Relaxed point defects in Re2Si3 (I4/mmm)

Each is one defect in a periodic cell, named by the atoms that it adds and removes. Nearby atoms may have rearranged, and its site needn't be the most stable one. Unless it was free, the lattice is the bulk crystal's, which may come from another functional.

One interstitial H atom (HRe18Si27), relaxed in r2SCAN with the lattice free:
46
Lattice="-9.2812 0 0 0 -9.2816 0 4.6406 4.6408 6.8243" pbc="T T T"
Re -7.751 -7.729 1.516
Re -4.654 -7.719 1.508
Re -1.557 -7.724 1.512
Re -7.729 -4.63 1.515
Re -1.548 -4.63 1.509
Re -7.751 -1.532 1.516
Re -4.654 -1.541 1.508
Re -1.557 -1.536 1.512
Re -4.628 -4.63 1.558
Si -6.195 -6.181 2.714
Si -3.098 -6.18 2.713
Si -0.007 -6.176 2.711
Si -6.195 -3.079 2.714
Si -3.098 -3.08 2.713
Si -0.007 -3.085 2.711
Si -6.196 0.011 2.712
Si -3.103 0.011 2.707
Si -0.018 0.011 2.704
Si -4.658 -4.63 4.101
Si -1.555 -4.63 4.093
Si 1.537 -4.63 4.098
Si -4.648 -1.535 4.094
Si -1.554 -1.54 4.091
Si 1.543 -1.54 4.092
Si -4.648 1.556 4.094
Si -1.554 1.562 4.091
Si 1.543 1.561 4.092
Re 0.013 0.011 5.247
Re -3.111 -3.088 5.289
Re -0.013 -3.079 5.297
Re 3.083 -3.084 5.293
Re -3.089 0.011 5.29
Re 3.093 0.011 5.295
Re -3.111 3.109 5.289
Re -0.013 3.1 5.297
Re 3.083 3.105 5.293
Si -1.544 -4.63 6.814
Si 1.535 -4.63 6.814
Si 4.623 -4.63 6.814
Si -1.664 -1.684 6.814
Si 1.579 -1.567 6.814
Si 4.625 -1.522 6.814
H -0.73 0.011 6.814
Si 4.625 1.543 6.814
Si 1.579 1.588 6.814
Si -1.664 1.705 6.814
